Relaxed structures from a DFT study of the fcc Ir(111) / 4 atomic planes of W2N (fcc metal with ordered N in half of its octahedral holes)(001) / fcc Ir(111) junction

They can include metastable forms and reference structures, such as a clean host or a free molecule. Learned potentials proposed many of the starting structures, and made any amorphous part.

The stack (Ir150N20W40), relaxed in r2SCAN under constraints:
210
Lattice="9.7315 0 0 0.2514 9.7267 0 0 0 42" pbc="T T F"
Ir 8.211 0.415 6.5
Ir 1.092 1.064 6.5
Ir 3.704 1.712 6.5
Ir 6.315 2.361 6.5
Ir 8.927 3.009 6.5
Ir 1.807 3.657 6.5
Ir 4.419 4.306 6.5
Ir 7.031 4.954 6.5
Ir 9.643 5.603 6.5
Ir 2.523 6.251 6.5
Ir 5.135 6.9 6.5
Ir 7.747 7.548 6.5
Ir 0.627 8.197 6.5
Ir 3.239 8.845 6.5
Ir 5.851 9.493 6.5
Ir 4.1 0.202 8.728
Ir 6.712 0.851 8.728
Ir 9.324 1.499 8.728
Ir 2.204 2.148 8.728
Ir 4.816 2.796 8.728
Ir 7.428 3.445 8.728
Ir 0.308 4.093 8.728
Ir 2.92 4.742 8.728
Ir 5.532 5.39 8.728
Ir 8.144 6.038 8.728
Ir 1.024 6.687 8.728
Ir 3.636 7.335 8.728
Ir 6.248 7.984 8.728
Ir 8.86 8.632 8.728
Ir 1.74 9.281 8.728
Ir 2.602 0.646 10.943
Ir 5.216 1.3 10.944
Ir 7.836 1.942 10.938
Ir 3.321 3.227 10.945
Ir 5.93 3.875 10.937
Ir 8.54 4.524 10.935
Ir 1.422 5.167 10.938
Ir 4.029 5.818 10.945
Ir 6.639 6.475 10.925
Ir 9.262 7.129 10.921
Ir 2.141 7.775 10.924
Ir 4.748 8.422 10.908
Ir 7.366 9.08 10.907
Ir 9.977 9.723 10.932
Ir 0.711 2.575 10.959
Ir 8.223 0.431 13.149
Ir 9.653 5.613 13.126
Ir 5.138 6.911 13.145
Ir 7.762 7.572 13.113
Ir 0.663 8.204 13.148
Ir 5.859 9.496 13.123
Ir 1.094 1.069 13.205
Ir 3.714 1.729 13.203
Ir 6.327 2.381 13.175
Ir 8.936 3.021 13.187
Ir 1.831 3.661 13.19
Ir 4.436 4.308 13.19
Ir 7.025 4.964 13.166
Ir 2.527 6.264 13.154
Ir 3.263 8.843 13.157
Ir 4.13 0.181 15.339
Ir 6.731 0.86 15.311
Ir 8.16 6.058 15.294
Ir 0.291 4.041 15.393
Ir 2.929 4.729 15.444
Ir 5.546 5.393 15.411
Ir 1.036 6.656 15.38
Ir 6.283 8.025 15.382
Ir 8.935 8.667 15.369
Ir 1.769 9.306 15.44
Ir 3.624 7.339 15.505
Ir 2.228 2.152 15.551
Ir 7.426 3.484 15.602
Ir 9.297 1.48 15.674
Ir 4.837 2.833 15.793
W 9.085 5.375 17.547
W 7.867 7.926 17.53
W 7.084 1.807 17.62
W 5.135 7.151 17.583
W 3.598 0.667 17.727
W 3.109 3.347 17.738
W 2.279 6.174 17.668
W 0.525 9.545 17.714
W 0.263 2.716 17.806
W 5.986 4.415 17.82
N 7.034 6.161 18.018
N 1.258 4.452 18.05
N 1.767 8.002 18.141
N 5.402 0.977 18.273
N 7.848 0.001 18.405
W 6.166 9.136 19.409
W 0.351 7.36 19.473
W 3.273 8.231 19.539
W 1.938 1.467 19.63
W 8.022 3.609 19.558
W 4.074 5.346 19.553
W 4.997 2.493 19.7
N 5.112 7.328 19.731
N 9.001 5.522 19.753
N 0.88 9.476 19.79
N 3.058 3.477 19.888
N 6.938 1.872 20.042
W 7.06 6.405 20.019
W 8.754 0.928 20.109
W 1.127 4.491 20.068
W 4.023 0.316 21.358
W 2.168 6.478 21.403
N 6.09 9.101 21.419
W 5.965 4.563 21.452
N 0.235 7.491 21.583
N 2.416 1.493 21.681
N 7.912 3.638 21.741
N 4.026 5.449 21.718
W 8.026 8.475 21.771
W 1.357 9.502 21.841
W 9.751 2.737 21.933
W 8.954 5.623 21.918
W 5.007 7.361 21.914
W 2.945 3.609 21.997
W 6.854 1.83 22.052
N 4.927 1.241 23.067
N 7.369 0.264 23.195
N 1.528 2.966 23.33
N 2.037 6.517 23.421
N 5.993 4.807 23.453
W 9.172 0.575 23.741
W 7.041 6.554 23.651
W 9.917 7.622 23.732
W 3.033 8.252 23.665
W 2.77 1.424 23.757
W 1.016 4.795 23.803
W 5.16 3.042 23.941
W 7.891 3.816 23.888
W 3.942 5.593 23.924
W 5.941 9.163 23.856
Ir 8.19 8.137 25.678
Ir 3.731 9.49 25.796
Ir 5.602 7.485 25.871
Ir 1.069 8.818 25.918
Ir 1.527 1.663 26.032
Ir 9.404 3.63 25.966
Ir 0.367 6.24 26.027
Ir 8.647 1.062 26.13
Ir 4.093 2.302 26.102
Ir 6.745 2.944 26.089
Ir 2.26 4.313 26.091
Ir 7.482 5.576 26.059
Ir 3.005 6.928 26.077
Ir 6.045 0.383 26.161
Ir 4.868 4.911 26.177
Ir 1.951 0.174 28.265
Ir 4.553 0.811 28.322
Ir 7.169 1.474 28.348
Ir 9.765 2.126 28.313
Ir 2.633 2.765 28.323
Ir 7.89 4.058 28.325
Ir 0.769 4.705 28.316
Ir 3.375 5.356 28.344
Ir 6.003 6.005 28.305
Ir 8.592 6.661 28.28
Ir 1.465 7.308 28.28
Ir 4.092 7.948 28.283
Ir 6.701 8.588 28.295
Ir 9.314 9.241 28.267
Ir 5.266 3.397 28.358
Ir 0.443 0.597 30.527
Ir 3.051 1.246 30.538
Ir 1.155 3.195 30.546
Ir 3.766 3.84 30.549
Ir 6.389 4.494 30.545
Ir 8.999 5.152 30.525
Ir 1.874 5.802 30.531
Ir 4.488 6.445 30.535
Ir 7.097 7.094 30.533
Ir 9.706 7.743 30.525
Ir 2.585 8.394 30.511
Ir 5.192 9.027 30.532
Ir 7.811 9.669 30.526
Ir 5.662 1.889 30.563
Ir 8.28 2.547 30.562
Ir 6.064 0.392 32.742
Ir 8.676 1.04 32.742
Ir 1.556 1.689 32.742
Ir 4.168 2.337 32.742
Ir 6.78 2.986 32.742
Ir 9.392 3.634 32.742
Ir 2.272 4.282 32.742
Ir 4.884 4.931 32.742
Ir 7.496 5.579 32.742
Ir 0.376 6.228 32.742
Ir 2.988 6.876 32.742
Ir 5.6 7.525 32.742
Ir 8.211 8.173 32.742
Ir 1.092 8.822 32.742
Ir 3.704 9.47 32.742
Ir 1.953 0.179 34.97
Ir 4.565 0.828 34.97
Ir 7.177 1.476 34.97
Ir 0.057 2.124 34.97
Ir 2.669 2.773 34.97
Ir 5.281 3.421 34.97
Ir 7.893 4.07 34.97
Ir 0.773 4.718 34.97
Ir 3.385 5.367 34.97
Ir 5.997 6.015 34.97
Ir 8.608 6.664 34.97
Ir 1.489 7.312 34.97
Ir 4.1 7.96 34.97
Ir 6.712 8.609 34.97
Ir 9.324 9.257 34.97

The stack (Ir150N20W40), relaxed in r2SCAN under constraints:
210
Lattice="9.7315 0 0 0.2514 9.7267 0 0 0 42" pbc="T T F"
Ir 8.211 0.415 6.5
Ir 1.092 1.064 6.5
Ir 3.704 1.712 6.5
Ir 6.315 2.361 6.5
Ir 8.927 3.009 6.5
Ir 1.807 3.657 6.5
Ir 4.419 4.306 6.5
Ir 7.031 4.954 6.5
Ir 9.643 5.603 6.5
Ir 2.523 6.251 6.5
Ir 5.135 6.9 6.5
Ir 7.747 7.548 6.5
Ir 0.627 8.197 6.5
Ir 3.239 8.845 6.5
Ir 5.851 9.493 6.5
Ir 4.1 0.202 8.728
Ir 6.712 0.851 8.728
Ir 9.324 1.499 8.728
Ir 2.204 2.148 8.728
Ir 4.816 2.796 8.728
Ir 7.428 3.445 8.728
Ir 0.308 4.093 8.728
Ir 2.92 4.742 8.728
Ir 5.532 5.39 8.728
Ir 8.144 6.038 8.728
Ir 1.024 6.687 8.728
Ir 3.636 7.335 8.728
Ir 6.248 7.984 8.728
Ir 8.86 8.632 8.728
Ir 1.74 9.281 8.728
Ir 9.727 0.003 10.93
Ir 2.608 0.645 10.934
Ir 5.22 1.297 10.939
Ir 7.833 1.943 10.936
Ir 0.706 2.585 10.95
Ir 3.318 3.233 10.94
Ir 5.931 3.877 10.948
Ir 4.033 5.823 10.94
Ir 6.643 6.473 10.936
Ir 9.255 7.123 10.911
Ir 2.14 7.771 10.896
Ir 4.755 8.417 10.918
Ir 7.361 9.082 10.924
Ir 8.538 4.524 10.957
Ir 1.417 5.172 10.951
Ir 8.218 0.444 13.144
Ir 7.77 7.571 13.122
Ir 0.661 8.188 13.115
Ir 3.252 8.825 13.12
Ir 5.855 9.498 13.14
Ir 1.098 1.074 13.178
Ir 3.703 1.724 13.168
Ir 6.349 2.378 13.188
Ir 8.942 3.011 13.216
Ir 1.813 3.664 13.195
Ir 4.431 4.328 13.163
Ir 7.032 4.97 13.199
Ir 9.651 5.62 13.156
Ir 2.533 6.27 13.153
Ir 5.146 6.9 13.17
Ir 4.121 0.169 15.291
Ir 8.914 8.674 15.253
Ir 1.772 9.266 15.302
Ir 4.768 2.769 15.375
Ir 2.94 4.749 15.399
Ir 8.187 6.063 15.356
Ir 6.295 8.006 15.393
Ir 6.714 0.855 15.509
Ir 7.406 3.46 15.531
Ir 0.302 4.076 15.455
Ir 5.559 5.391 15.53
Ir 1.065 6.7 15.489
Ir 2.185 2.161 15.619
Ir 3.671 7.367 15.6
Ir 9.296 1.52 15.736
W 1.283 0.253 17.634
W 4.8 0.998 17.585
W 3.637 3.639 17.611
W 9.392 5.587 17.594
W 8.047 8.237 17.55
W 5.322 7.289 17.68
W 7.548 1.898 17.755
W 0.663 2.824 17.839
W 2.514 6.385 17.755
W 6.504 4.618 17.898
N 5.577 2.772 18.076
N 1.62 4.62 18.059
N 7.368 6.464 18.061
N 3.141 0.209 18.248
N 9.71 8.993 18.252
W 0.623 7.568 19.492
W 6.549 9.472 19.477
W 2.673 1.709 19.581
W 8.453 3.709 19.629
W 4.48 5.562 19.586
W 3.694 8.577 19.705
W 9.117 0.651 19.751
N 3.525 3.654 19.823
N 9.399 5.65 19.769
N 5.554 7.566 19.821
N 7.32 1.692 19.927
N 1.658 9.563 19.919
W 5.457 2.619 20.083
W 1.609 4.638 20.066
W 7.464 6.614 20.08
W 0.587 2.631 21.427
W 2.599 6.64 21.414
W 4.423 0.662 21.521
W 6.443 4.655 21.486
N 0.683 7.585 21.603
N 6.497 9.442 21.6
N 2.479 1.675 21.697
N 4.513 5.609 21.735
N 8.392 3.628 21.773
W 8.52 8.579 21.766
W 9.346 5.604 21.914
W 3.564 3.671 21.988
W 5.554 7.475 21.968
W 1.701 9.515 22.016
W 7.442 1.729 22.059
N 7.994 0.234 23.291
N 2.527 6.539 23.422
N 4.325 0.414 23.521
N 0.668 2.802 23.455
N 6.471 4.679 23.498
W 1.505 4.643 23.702
W 7.421 6.485 23.676
W 5.594 2.92 23.792
W 0.639 7.464 23.761
W 6.46 9.314 23.82
W 9.728 0.985 23.907
W 2.87 1.805 23.871
W 8.412 3.744 23.938
W 4.412 5.712 23.912
W 3.443 8.395 23.853
Ir 8.53 7.901 25.682
Ir 5.9 7.313 25.785
Ir 2.565 4.043 25.966
Ir 0.702 6.014 26.031
Ir 1.382 8.62 25.962
Ir 1.797 1.447 26.134
Ir 4.433 2.103 26.065
Ir 7.05 2.746 26.076
Ir 5.165 4.701 26.144
Ir 7.787 5.38 26.079
Ir 3.328 6.693 26.137
Ir 6.347 0.173 26.192
Ir 9.666 3.421 26.164
Ir 3.97 9.255 26.235
Ir 8.924 0.786 26.255
Ir 1.076 4.494 28.341
Ir 6.29 5.797 28.332
Ir 8.891 6.453 28.306
Ir 1.754 7.081 28.335
Ir 7.002 8.38 28.334
Ir 4.853 0.621 28.385
Ir 7.448 1.269 28.412
Ir 0.328 1.902 28.402
Ir 2.95 2.558 28.366
Ir 5.572 3.191 28.393
Ir 8.184 3.844 28.369
Ir 3.673 5.134 28.359
Ir 4.393 7.731 28.36
Ir 9.617 9.019 28.365
Ir 2.491 9.686 28.384
Ir 0.741 0.38 30.598
Ir 3.351 1.038 30.601
Ir 5.962 1.684 30.626
Ir 8.58 2.336 30.616
Ir 1.462 2.987 30.592
Ir 4.071 3.636 30.589
Ir 6.688 4.288 30.579
Ir 9.299 4.936 30.571
Ir 2.176 5.586 30.579
Ir 4.787 6.229 30.581
Ir 7.398 6.877 30.569
Ir 0.27 7.521 30.581
Ir 2.883 8.165 30.585
Ir 5.496 8.815 30.585
Ir 8.109 9.455 30.587
Ir 6.363 0.178 32.795
Ir 8.975 0.827 32.795
Ir 1.855 1.475 32.795
Ir 4.467 2.124 32.795
Ir 7.079 2.772 32.795
Ir 9.691 3.42 32.795
Ir 2.571 4.069 32.795
Ir 5.183 4.717 32.795
Ir 7.795 5.366 32.795
Ir 0.675 6.014 32.795
Ir 3.287 6.663 32.795
Ir 5.899 7.311 32.795
Ir 8.511 7.96 32.795
Ir 1.391 8.608 32.795
Ir 4.003 9.256 32.795
Ir 4.864 0.614 35.023
Ir 7.476 1.262 35.023
Ir 0.356 1.911 35.023
Ir 2.968 2.559 35.023
Ir 5.58 3.208 35.023
Ir 8.192 3.856 35.023
Ir 1.072 4.505 35.023
Ir 3.684 5.153 35.023
Ir 6.296 5.802 35.023
Ir 8.908 6.45 35.023
Ir 1.788 7.098 35.023
Ir 4.4 7.747 35.023
Ir 7.012 8.395 35.023
Ir 9.623 9.044 35.023
Ir 2.504 9.692 35.023

The stack (Ir150N20W40), relaxed in r2SCAN under constraints:
210
Lattice="9.7315 0 0 0.2514 9.7267 0 0 0 42" pbc="T T F"
Ir 8.211 0.415 6.5
Ir 1.092 1.064 6.5
Ir 3.704 1.712 6.5
Ir 6.315 2.361 6.5
Ir 8.927 3.009 6.5
Ir 1.807 3.657 6.5
Ir 4.419 4.306 6.5
Ir 7.031 4.954 6.5
Ir 9.643 5.603 6.5
Ir 2.523 6.251 6.5
Ir 5.135 6.9 6.5
Ir 7.747 7.548 6.5
Ir 0.627 8.197 6.5
Ir 3.239 8.845 6.5
Ir 5.851 9.493 6.5
Ir 4.1 0.202 8.728
Ir 6.712 0.851 8.728
Ir 9.324 1.499 8.728
Ir 2.204 2.148 8.728
Ir 4.816 2.796 8.728
Ir 7.428 3.445 8.728
Ir 0.308 4.093 8.728
Ir 2.92 4.742 8.728
Ir 5.532 5.39 8.728
Ir 8.144 6.038 8.728
Ir 1.024 6.687 8.728
Ir 3.636 7.335 8.728
Ir 6.248 7.984 8.728
Ir 8.86 8.632 8.728
Ir 1.74 9.281 8.728
Ir 9.727 0.003 10.93
Ir 2.608 0.645 10.934
Ir 5.22 1.297 10.939
Ir 7.833 1.943 10.936
Ir 0.706 2.584 10.95
Ir 3.318 3.233 10.94
Ir 5.93 3.877 10.948
Ir 4.032 5.823 10.939
Ir 6.643 6.473 10.936
Ir 9.255 7.124 10.911
Ir 2.14 7.771 10.896
Ir 4.755 8.418 10.918
Ir 7.361 9.082 10.925
Ir 8.538 4.524 10.957
Ir 1.417 5.172 10.951
Ir 8.218 0.444 13.144
Ir 7.77 7.57 13.123
Ir 0.661 8.188 13.115
Ir 3.252 8.825 13.121
Ir 5.855 9.498 13.141
Ir 1.098 1.074 13.178
Ir 3.703 1.724 13.169
Ir 6.348 2.378 13.188
Ir 8.942 3.011 13.216
Ir 1.813 3.664 13.195
Ir 4.431 4.328 13.163
Ir 7.032 4.97 13.199
Ir 9.65 5.62 13.156
Ir 2.533 6.27 13.152
Ir 5.145 6.901 13.169
Ir 4.122 0.169 15.292
Ir 8.914 8.674 15.254
Ir 1.772 9.266 15.303
Ir 4.768 2.768 15.375
Ir 2.94 4.749 15.397
Ir 8.187 6.062 15.358
Ir 6.296 8.006 15.393
Ir 6.714 0.854 15.51
Ir 7.406 3.459 15.529
Ir 0.302 4.076 15.455
Ir 5.558 5.391 15.529
Ir 1.064 6.7 15.488
Ir 2.185 2.161 15.62
Ir 3.671 7.368 15.599
Ir 9.296 1.52 15.737
W 1.287 0.256 17.636
W 4.799 1.005 17.584
W 3.638 3.642 17.61
W 9.393 5.591 17.595
W 8.047 8.246 17.553
W 5.322 7.293 17.68
W 7.547 1.899 17.755
W 0.665 2.829 17.838
W 2.516 6.388 17.753
W 6.509 4.623 17.89
N 5.579 2.778 18.077
N 1.622 4.624 18.056
N 7.369 6.472 18.063
N 3.144 0.215 18.253
N 9.714 8.993 18.252
W 0.624 7.572 19.498
W 6.549 9.478 19.478
W 2.673 1.715 19.585
W 8.457 3.71 19.624
W 4.476 5.566 19.585
W 3.695 8.578 19.703
W 9.119 0.65 19.751
N 3.524 3.66 19.82
N 9.401 5.654 19.773
N 5.554 7.571 19.821
N 7.322 1.695 19.926
N 1.656 9.571 19.923
W 5.458 2.621 20.084
W 1.609 4.645 20.062
W 7.466 6.622 20.079
W 0.587 2.645 21.435
W 2.598 6.644 21.422
W 4.422 0.664 21.522
W 6.444 4.662 21.48
N 0.686 7.595 21.611
N 6.5 9.45 21.604
N 2.48 1.683 21.702
N 4.517 5.616 21.734
N 8.388 3.633 21.764
W 8.523 8.581 21.763
W 9.351 5.613 21.918
W 3.555 3.677 21.985
W 5.56 7.485 21.968
W 1.708 9.527 22.021
W 7.446 1.726 22.058
N 8.003 0.232 23.293
N 2.538 6.56 23.433
N 4.348 0.44 23.526
N 0.65 2.817 23.463
N 6.46 4.676 23.49
W 1.531 4.645 23.637
W 7.411 6.478 23.682
W 5.587 2.908 23.783
W 0.651 7.465 23.77
W 6.474 9.313 23.825
W 9.734 0.99 23.916
W 2.871 1.798 23.879
W 8.412 3.74 23.93
W 4.422 5.725 23.912
W 3.45 8.411 23.857
Ir 8.497 7.899 25.685
Ir 5.876 7.301 25.797
Ir 2.523 4.019 25.934
Ir 0.673 5.974 26.021
Ir 1.366 8.61 25.988
Ir 1.76 1.456 26.133
Ir 4.406 2.111 26.072
Ir 7.026 2.75 26.063
Ir 5.134 4.654 26.127
Ir 7.766 5.341 26.087
Ir 3.299 6.649 26.141
Ir 6.324 0.152 26.21
Ir 9.606 3.41 26.191
Ir 3.959 9.243 26.233
Ir 8.902 0.773 26.261
Ir 2.132 5.562 28.304
Ir 4.751 6.219 28.343
Ir 7.352 6.873 28.332
Ir 0.233 7.509 28.294
Ir 0.68 0.353 28.398
Ir 3.301 1.028 28.403
Ir 5.914 1.674 28.395
Ir 8.53 2.326 28.393
Ir 1.44 2.964 28.368
Ir 4.028 3.609 28.354
Ir 6.65 4.269 28.354
Ir 9.259 4.925 28.357
Ir 2.844 8.172 28.381
Ir 5.475 8.794 28.377
Ir 8.065 9.424 28.411
Ir 4.813 0.588 30.599
Ir 7.427 1.239 30.602
Ir 0.312 1.891 30.599
Ir 2.925 2.541 30.61
Ir 5.531 3.192 30.602
Ir 8.147 3.84 30.598
Ir 1.027 4.482 30.583
Ir 3.633 5.125 30.568
Ir 6.245 5.773 30.568
Ir 8.859 6.426 30.56
Ir 1.738 7.065 30.572
Ir 4.35 7.714 30.59
Ir 6.958 8.36 30.611
Ir 9.569 9.004 30.605
Ir 2.446 9.665 30.604
Ir 6.311 0.151 32.797
Ir 8.923 0.8 32.797
Ir 1.803 1.448 32.797
Ir 4.415 2.097 32.797
Ir 7.027 2.745 32.797
Ir 9.638 3.393 32.797
Ir 2.519 4.042 32.797
Ir 5.131 4.69 32.797
Ir 7.742 5.339 32.797
Ir 0.623 5.987 32.797
Ir 3.235 6.636 32.797
Ir 5.846 7.284 32.797
Ir 8.458 7.933 32.797
Ir 1.338 8.581 32.797
Ir 3.95 9.229 32.797
Ir 0.69 0.364 35.025
Ir 3.302 1.012 35.025
Ir 5.914 1.661 35.025
Ir 8.526 2.309 35.025
Ir 1.406 2.958 35.025
Ir 4.018 3.606 35.025
Ir 6.63 4.255 35.025
Ir 9.242 4.903 35.025
Ir 2.122 5.552 35.025
Ir 4.734 6.2 35.025
Ir 7.345 6.848 35.025
Ir 0.226 7.497 35.025
Ir 2.838 8.145 35.025
Ir 5.449 8.794 35.025
Ir 8.061 9.442 35.025

The stack (Ir150N20W40), relaxed in r2SCAN under constraints:
210
Lattice="9.7315 0 0 0.2514 9.7267 0 0 0 42" pbc="T T F"
Ir 8.211 0.415 6.5
Ir 1.092 1.064 6.5
Ir 3.704 1.712 6.5
Ir 6.315 2.361 6.5
Ir 8.927 3.009 6.5
Ir 1.807 3.657 6.5
Ir 4.419 4.306 6.5
Ir 7.031 4.954 6.5
Ir 9.643 5.603 6.5
Ir 2.523 6.251 6.5
Ir 5.135 6.9 6.5
Ir 7.747 7.548 6.5
Ir 0.627 8.197 6.5
Ir 3.239 8.845 6.5
Ir 5.851 9.493 6.5
Ir 4.1 0.202 8.728
Ir 6.712 0.851 8.728
Ir 9.324 1.499 8.728
Ir 2.204 2.148 8.728
Ir 4.816 2.796 8.728
Ir 7.428 3.445 8.728
Ir 0.308 4.093 8.728
Ir 2.92 4.742 8.728
Ir 5.532 5.39 8.728
Ir 8.144 6.038 8.728
Ir 1.024 6.687 8.728
Ir 3.636 7.335 8.728
Ir 6.248 7.984 8.728
Ir 8.86 8.632 8.728
Ir 1.74 9.281 8.728
Ir 2.606 0.643 10.943
Ir 5.218 1.288 10.943
Ir 7.825 1.933 10.944
Ir 8.54 4.525 10.94
Ir 1.423 5.177 10.927
Ir 4.037 5.825 10.915
Ir 6.648 6.465 10.903
Ir 9.258 7.13 10.911
Ir 2.139 7.777 10.923
Ir 4.753 8.431 10.937
Ir 7.366 9.079 10.937
Ir 9.982 9.722 10.939
Ir 0.706 2.576 10.953
Ir 3.315 3.225 10.954
Ir 5.928 3.865 10.959
Ir 9.658 5.623 13.125
Ir 2.555 6.257 13.138
Ir 5.169 6.893 13.121
Ir 7.75 7.542 13.132
Ir 0.637 8.203 13.14
Ir 8.235 0.425 13.163
Ir 1.102 1.069 13.2
Ir 3.716 1.72 13.196
Ir 6.33 2.363 13.2
Ir 8.937 3.021 13.195
Ir 1.819 3.68 13.163
Ir 4.418 4.317 13.162
Ir 7.041 4.965 13.154
Ir 3.237 8.858 13.155
Ir 5.854 9.506 13.184
Ir 1.079 6.698 15.349
Ir 3.7 7.358 15.287
Ir 8.856 8.633 15.311
Ir 6.669 0.917 15.447
Ir 2.175 2.126 15.413
Ir 0.331 4.116 15.357
Ir 5.548 5.378 15.403
Ir 8.185 6.069 15.431
Ir 6.281 7.978 15.383
Ir 4.074 0.231 15.517
Ir 4.807 2.809 15.481
Ir 7.449 3.453 15.469
Ir 9.284 1.485 15.595
Ir 2.934 4.764 15.552
Ir 1.715 9.26 15.604
W 1.275 3.352 17.603
W 7.018 5.137 17.612
W 9.79 6.025 17.626
W 2.868 7.112 17.605
W 2.307 0.653 17.749
W 5.173 1.349 17.659
W 9.363 9.287 17.679
W 7.979 2.314 17.845
W 4.232 4.285 17.777
N 7.009 0.261 17.921
W 6.126 8.07 17.885
N 8.975 4.152 18.041
N 5.153 6.223 17.985
N 3.215 2.421 18.052
N 0.997 7.794 18.055
W 0.276 1.38 19.548
W 2.226 5.189 19.546
W 7.991 7.149 19.504
W 4.209 9.103 19.459
W 6.105 3.266 19.585
N 1.204 3.277 19.814
N 7.072 5.207 19.771
N 3.24 7.157 19.765
N 9.089 9.042 19.808
N 5.038 1.311 19.853
W 6.985 0.336 19.963
W 9.009 4.233 20.045
W 5.158 6.234 20.025
W 1.295 8.154 19.99
W 3.143 2.28 20.066
W 2.078 0.291 21.503
W 8.025 2.251 21.476
W 4.139 4.277 21.474
W 0.282 6.212 21.471
N 8.094 7.184 21.638
N 4.2 9.108 21.567
N 0.187 1.328 21.699
N 6.083 3.269 21.746
N 2.218 5.227 21.711
W 6.198 8.203 21.732
W 7.019 5.239 21.919
W 3.247 7.114 21.931
W 5.169 1.334 22
W 1.256 3.323 21.986
W 9.141 9.131 21.971
N 5.935 9.584 23.276
N 2.04 0.099 23.504
N 8.101 2.4 23.493
N 4.158 4.305 23.489
N 0.219 6.164 23.467
W 8.897 4.27 23.747
W 5.105 6.111 23.68
W 3.278 2.546 23.8
W 8.057 7.101 23.768
W 4.15 8.948 23.801
W 7.42 0.57 23.907
W 0.559 1.46 23.873
W 6.095 3.369 23.926
W 2.124 5.363 23.901
W 1.139 8.039 23.85
Ir 6.219 7.562 25.672
Ir 3.593 6.979 25.775
Ir 0.263 3.707 25.994
Ir 8.128 5.682 26.043
Ir 8.803 8.288 25.962
Ir 9.225 1.109 26.142
Ir 2.125 1.766 26.07
Ir 4.746 2.409 26.073
Ir 2.861 4.362 26.141
Ir 5.483 5.039 26.074
Ir 1.025 6.358 26.134
Ir 6.618 0.457 26.244
Ir 7.364 3.095 26.157
Ir 1.663 8.919 26.221
Ir 4.293 9.562 26.176
Ir 8.507 4.157 28.347
Ir 3.986 5.461 28.327
Ir 6.586 6.116 28.304
Ir 9.183 6.745 28.336
Ir 4.698 8.044 28.325
Ir 2.552 0.283 28.38
Ir 5.144 0.932 28.406
Ir 7.755 1.57 28.397
Ir 0.646 2.22 28.37
Ir 3.269 2.854 28.392
Ir 5.88 3.508 28.368
Ir 1.372 4.798 28.358
Ir 2.089 7.396 28.354
Ir 7.313 8.686 28.359
Ir 9.92 9.348 28.38
Ir 8.168 0.045 30.593
Ir 1.048 0.7 30.599
Ir 3.659 1.348 30.624
Ir 6.277 1.999 30.614
Ir 8.89 2.65 30.593
Ir 1.768 3.3 30.589
Ir 4.384 3.951 30.578
Ir 6.995 4.6 30.569
Ir 9.604 5.25 30.578
Ir 2.485 5.893 30.579
Ir 5.095 6.541 30.566
Ir 7.698 7.185 30.577
Ir 0.581 7.83 30.583
Ir 3.192 8.478 30.581
Ir 5.805 9.119 30.583
Ir 6.672 0.49 32.793
Ir 9.283 1.139 32.793
Ir 2.164 1.787 32.793
Ir 4.776 2.436 32.793
Ir 7.387 3.084 32.793
Ir 0.268 3.733 32.793
Ir 2.88 4.381 32.793
Ir 5.491 5.03 32.793
Ir 8.103 5.678 32.793
Ir 0.984 6.326 32.793
Ir 3.595 6.975 32.793
Ir 6.207 7.623 32.793
Ir 8.819 8.272 32.793
Ir 1.699 8.92 32.793
Ir 4.311 9.569 32.793
Ir 2.561 0.278 35.021
Ir 5.173 0.926 35.021
Ir 7.784 1.575 35.021
Ir 0.665 2.223 35.021
Ir 3.276 2.872 35.021
Ir 5.888 3.52 35.021
Ir 8.5 4.168 35.021
Ir 1.38 4.817 35.021
Ir 3.992 5.465 35.021
Ir 6.604 6.114 35.021
Ir 9.216 6.762 35.021
Ir 2.096 7.411 35.021
Ir 4.708 8.059 35.021
Ir 7.32 8.708 35.021
Ir 9.932 9.356 35.021
